Relaxed structures from a DFT study of atomic O adsorbed on Mo(110) precovered with 5.3 Cl per nm²

They can include metastable forms and reference structures, such as a clean host or a free molecule. Learned potentials proposed many of the starting structures, and made any amorphous part.

A slab (Cl6Mo64O), relaxed in rev-vdW-DF2 with the first 32 atoms held:
71
Lattice="10.9074 0 0 -3.6358 10.2836 0 0 0 22.5" pbc="T T F"
Mo 0 0 6
Mo 2.727 0 6
Mo 5.454 0 6
Mo 8.181 0 6
Mo -0.909 2.571 6
Mo 1.818 2.571 6
Mo 4.545 2.571 6
Mo 7.272 2.571 6
Mo -1.818 5.142 6
Mo 0.909 5.142 6
Mo 3.636 5.142 6
Mo 6.363 5.142 6
Mo -2.727 7.713 6
Mo 0 7.713 6
Mo 2.727 7.713 6
Mo 5.454 7.713 6
Mo 0.909 1.285 8.226
Mo 3.636 1.285 8.226
Mo 6.363 1.285 8.226
Mo 9.089 1.285 8.226
Mo 0 3.856 8.226
Mo 2.727 3.856 8.226
Mo 5.454 3.856 8.226
Mo 8.181 3.856 8.226
Mo -0.909 6.427 8.226
Mo 1.818 6.427 8.226
Mo 4.545 6.427 8.226
Mo 7.272 6.427 8.226
Mo -1.818 8.998 8.226
Mo 0.909 8.998 8.226
Mo 3.636 8.998 8.226
Mo 6.363 8.998 8.226
Mo 5.434 0.005 10.405
Mo 3.66 5.12 10.421
Mo 6.383 5.146 10.445
Mo 9.064 5.165 10.435
Mo -3.621 10.264 10.433
Mo 2.724 0.005 10.469
Mo 1.826 2.577 10.499
Mo 4.547 2.575 10.472
Mo 7.269 2.564 10.463
Mo 9.995 2.577 10.482
Mo 0.904 5.144 10.499
Mo -2.723 7.718 10.479
Mo 0.011 7.722 10.459
Mo 2.726 7.707 10.489
Mo 5.447 7.701 10.461
Mo 4.554 10.274 10.491
Mo 3.831 1.187 12.606
Mo 9.177 1.254 12.587
Mo -0.066 3.863 12.588
Mo 5.382 3.897 12.582
Mo 1.92 6.327 12.585
Mo 7.278 6.417 12.567
Mo -1.806 9.003 12.587
Mo 3.557 9.069 12.569
Mo 0.869 1.281 12.723
Mo 6.428 1.268 12.662
Mo 8.162 3.837 12.718
Mo -0.901 6.439 12.722
Mo 4.582 6.405 12.653
Mo 0.86 9.005 12.673
Mo 6.391 9.018 12.734
Mo 2.674 3.872 12.769
O 1.199 2.947 13.869
Cl 4.752 8.116 14.532
Cl 7.906 2.041 14.588
Cl 4.125 2.882 14.574
Cl 8.423 5.619 14.601
Cl 0.746 7.293 14.562
Cl -2.93 9.785 14.652

A slab (Cl6Mo64O), relaxed in rev-vdW-DF2 with the first 32 atoms held:
71
Lattice="10.9074 0 0 -3.6358 10.2836 0 0 0 22.5" pbc="T T F"
Mo 0 0 6
Mo 2.727 0 6
Mo 5.454 0 6
Mo 8.181 0 6
Mo -0.909 2.571 6
Mo 1.818 2.571 6
Mo 4.545 2.571 6
Mo 7.272 2.571 6
Mo -1.818 5.142 6
Mo 0.909 5.142 6
Mo 3.636 5.142 6
Mo 6.363 5.142 6
Mo -2.727 7.713 6
Mo 0 7.713 6
Mo 2.727 7.713 6
Mo 5.454 7.713 6
Mo 0.909 1.285 8.226
Mo 3.636 1.285 8.226
Mo 6.363 1.285 8.226
Mo 9.089 1.285 8.226
Mo 0 3.856 8.226
Mo 2.727 3.856 8.226
Mo 5.454 3.856 8.226
Mo 8.181 3.856 8.226
Mo -0.909 6.427 8.226
Mo 1.818 6.427 8.226
Mo 4.545 6.427 8.226
Mo 7.272 6.427 8.226
Mo -1.818 8.998 8.226
Mo 0.909 8.998 8.226
Mo 3.636 8.998 8.226
Mo 6.363 8.998 8.226
Mo 8.205 0.016 10.444
Mo 3.632 5.135 10.442
Mo -1.819 5.156 10.435
Mo 6.38 5.159 10.437
Mo 8.167 7.704 10.435
Mo -3.626 10.275 10.436
Mo 1.813 10.275 10.443
Mo -0.905 2.558 10.47
Mo 1.823 2.559 10.523
Mo 4.542 2.571 10.487
Mo 7.271 2.578 10.46
Mo 0.925 5.122 10.508
Mo 0.013 7.695 10.474
Mo 2.739 7.701 10.474
Mo 5.451 7.717 10.462
Mo -0.92 10.277 10.481
Mo 9.202 1.19 12.633
Mo 6.422 1.282 12.613
Mo -0.051 3.901 12.648
Mo 5.415 3.873 12.594
Mo 8.131 3.856 12.618
Mo 7.363 6.347 12.638
Mo 4.576 6.394 12.613
Mo -1.001 6.524 12.617
Mo -1.755 8.983 12.616
Mo 0.925 9.024 12.614
Mo 3.617 9 12.599
Mo 6.314 8.999 12.612
Mo 3.827 1.179 12.713
Mo 0.848 1.334 12.737
Mo 2.746 3.867 12.748
Mo 1.94 6.341 12.726
O 1.262 2.981 13.853
Cl 7.908 2.135 14.541
Cl 6.069 7.286 14.54
Cl 2.127 0.223 14.584
Cl 4.199 3.007 14.612
Cl 0.174 5.644 14.565
Cl 2.232 8.257 14.577

A slab (Cl6Mo64O), relaxed in rev-vdW-DF2 with the first 32 atoms held:
71
Lattice="10.9074 0 0 -3.6358 10.2836 0 0 0 22.5" pbc="T T F"
Mo 0 0 6
Mo 2.727 0 6
Mo 5.454 0 6
Mo 8.181 0 6
Mo -0.909 2.571 6
Mo 1.818 2.571 6
Mo 4.545 2.571 6
Mo 7.272 2.571 6
Mo -1.818 5.142 6
Mo 0.909 5.142 6
Mo 3.636 5.142 6
Mo 6.363 5.142 6
Mo -2.727 7.713 6
Mo 0 7.713 6
Mo 2.727 7.713 6
Mo 5.454 7.713 6
Mo 0.909 1.285 8.226
Mo 3.636 1.285 8.226
Mo 6.363 1.285 8.226
Mo 9.089 1.285 8.226
Mo 0 3.856 8.226
Mo 2.727 3.856 8.226
Mo 5.454 3.856 8.226
Mo 8.181 3.856 8.226
Mo -0.909 6.427 8.226
Mo 1.818 6.427 8.226
Mo 4.545 6.427 8.226
Mo 7.272 6.427 8.226
Mo -1.818 8.998 8.226
Mo 0.909 8.998 8.226
Mo 3.636 8.998 8.226
Mo 6.363 8.998 8.226
Mo 5.437 0.001 10.406
Mo 3.654 5.113 10.432
Mo 6.373 5.149 10.448
Mo 9.058 5.16 10.418
Mo -2.724 7.743 10.443
Mo -3.617 10.271 10.431
Mo 2.728 0.009 10.469
Mo -0.912 2.579 10.476
Mo 1.834 2.574 10.495
Mo 4.545 2.58 10.485
Mo 7.26 2.587 10.502
Mo 0.909 5.137 10.482
Mo -0.005 7.716 10.466
Mo 2.725 7.706 10.485
Mo 5.453 7.703 10.463
Mo 4.552 10.274 10.477
Mo 3.819 1.184 12.617
Mo 9.164 1.222 12.574
Mo -0.12 3.897 12.597
Mo 1.91 6.345 12.6
Mo 7.351 6.376 12.559
Mo -0.921 6.458 12.634
Mo 4.506 6.452 12.647
Mo -1.833 9.01 12.597
Mo 3.556 9.064 12.583
Mo 6.424 1.245 12.654
Mo 0.863 1.285 12.696
Mo 8.202 3.803 12.749
Mo 5.362 3.973 12.681
Mo 0.853 9.012 12.662
Mo 6.379 9.001 12.72
Mo 2.655 3.88 12.752
O 1.159 2.965 13.843
Cl 0.617 7.264 14.539
Cl 4.77 8.133 14.548
Cl 7.927 1.903 14.599
Cl 4.032 2.826 14.569
Cl 6.891 4.981 14.58
Cl -2.942 9.802 14.653

A slab (Cl6Mo64O), relaxed in rev-vdW-DF2 with the first 32 atoms held:
71
Lattice="10.9074 0 0 -3.6358 10.2836 0 0 0 22.5" pbc="T T F"
Mo 0 0 6
Mo 2.727 0 6
Mo 5.454 0 6
Mo 8.181 0 6
Mo -0.909 2.571 6
Mo 1.818 2.571 6
Mo 4.545 2.571 6
Mo 7.272 2.571 6
Mo -1.818 5.142 6
Mo 0.909 5.142 6
Mo 3.636 5.142 6
Mo 6.363 5.142 6
Mo -2.727 7.713 6
Mo 0 7.713 6
Mo 2.727 7.713 6
Mo 5.454 7.713 6
Mo 0.909 1.285 8.226
Mo 3.636 1.285 8.226
Mo 6.363 1.285 8.226
Mo 9.089 1.285 8.226
Mo 0 3.856 8.226
Mo 2.727 3.856 8.226
Mo 5.454 3.856 8.226
Mo 8.181 3.856 8.226
Mo -0.909 6.427 8.226
Mo 1.818 6.427 8.226
Mo 4.545 6.427 8.226
Mo 7.272 6.427 8.226
Mo -1.818 8.998 8.226
Mo 0.909 8.998 8.226
Mo 3.636 8.998 8.226
Mo 6.363 8.998 8.226
Mo 4.553 2.575 10.407
Mo 2.752 7.703 10.4
Mo 2.737 0.005 10.453
Mo -0.891 2.558 10.48
Mo 1.816 2.575 10.461
Mo 7.287 2.553 10.483
Mo -1.793 5.136 10.492
Mo 0.93 5.145 10.484
Mo 6.364 5.131 10.458
Mo 3.652 5.156 10.463
Mo -0.003 7.722 10.48
Mo 5.461 7.693 10.492
Mo 8.165 7.717 10.464
Mo 1.815 10.28 10.483
Mo 4.544 10.272 10.47
Mo 7.267 10.263 10.451
Mo 2.826 3.715 12.536
Mo 0.906 1.299 12.583
Mo 6.276 1.369 12.593
Mo 8.162 3.903 12.583
Mo -0.942 6.431 12.587
Mo 4.42 6.486 12.627
Mo 1.009 8.896 12.568
Mo 6.371 9.041 12.599
Mo 3.662 1.224 12.659
Mo 9.182 1.249 12.738
Mo 5.525 3.82 12.654
Mo 1.805 6.402 12.684
Mo 7.34 6.351 12.719
Mo 3.675 8.934 12.655
Mo -1.802 9.036 12.701
Mo 0.048 3.83 12.832
O 0.394 5.601 13.88
Cl 7.427 0.312 14.536
Cl 1.616 2.801 14.573
Cl 9.238 3.08 14.623
Cl 5.588 5.471 14.575
Cl 7.573 8.193 14.578
Cl -0.152 9.812 14.565

A slab (Cl6Mo64), relaxed in rev-vdW-DF2 with the first 32 atoms held:
70
Lattice="10.9074 0 0 -3.6358 10.2836 0 0 0 22.5" pbc="T T F"
Mo 0 0 6
Mo 2.727 0 6
Mo 5.454 0 6
Mo 8.181 0 6
Mo -0.909 2.571 6
Mo 1.818 2.571 6
Mo 4.545 2.571 6
Mo 7.272 2.571 6
Mo -1.818 5.142 6
Mo 0.909 5.142 6
Mo 3.636 5.142 6
Mo 6.363 5.142 6
Mo -2.727 7.713 6
Mo 0 7.713 6
Mo 2.727 7.713 6
Mo 5.454 7.713 6
Mo 0.909 1.285 8.226
Mo 3.636 1.285 8.226
Mo 6.363 1.285 8.226
Mo 9.089 1.285 8.226
Mo 0 3.856 8.226
Mo 2.727 3.856 8.226
Mo 5.454 3.856 8.226
Mo 8.181 3.856 8.226
Mo -0.909 6.427 8.226
Mo 1.818 6.427 8.226
Mo 4.545 6.427 8.226
Mo 7.272 6.427 8.226
Mo -1.818 8.998 8.226
Mo 0.909 8.998 8.226
Mo 3.636 8.998 8.226
Mo 6.363 8.998 8.226
Mo 8.2 0.017 10.442
Mo 6.382 5.159 10.443
Mo 0.009 0.004 10.464
Mo 1.829 2.55 10.486
Mo 4.552 2.564 10.471
Mo 7.269 2.577 10.466
Mo 9.995 2.565 10.456
Mo -1.809 5.146 10.464
Mo 0.911 5.129 10.472
Mo 3.622 5.134 10.452
Mo 0.011 7.692 10.486
Mo 2.735 7.706 10.47
Mo 5.451 7.719 10.465
Mo 8.177 7.707 10.456
Mo -0.906 10.271 10.473
Mo 1.805 10.276 10.451
Mo 6.403 1.273 12.603
Mo 0.817 1.367 12.643
Mo 0.076 3.822 12.631
Mo 2.72 3.896 12.62
Mo 5.425 3.86 12.603
Mo 8.089 3.856 12.619
Mo 4.585 6.415 12.603
Mo -1 6.509 12.643
Mo -1.742 8.965 12.631
Mo 0.901 9.038 12.62
Mo 3.607 9.002 12.602
Mo 6.271 8.997 12.618
Mo 3.737 1.228 12.722
Mo 9.175 1.209 12.651
Mo 1.921 6.372 12.721
Mo 7.357 6.351 12.652
Cl 0.207 5.49 14.55
Cl 2.021 0.353 14.551
Cl 7.873 2.134 14.554
Cl 4.022 3.084 14.574
Cl 6.056 7.277 14.554
Cl 2.208 8.223 14.573
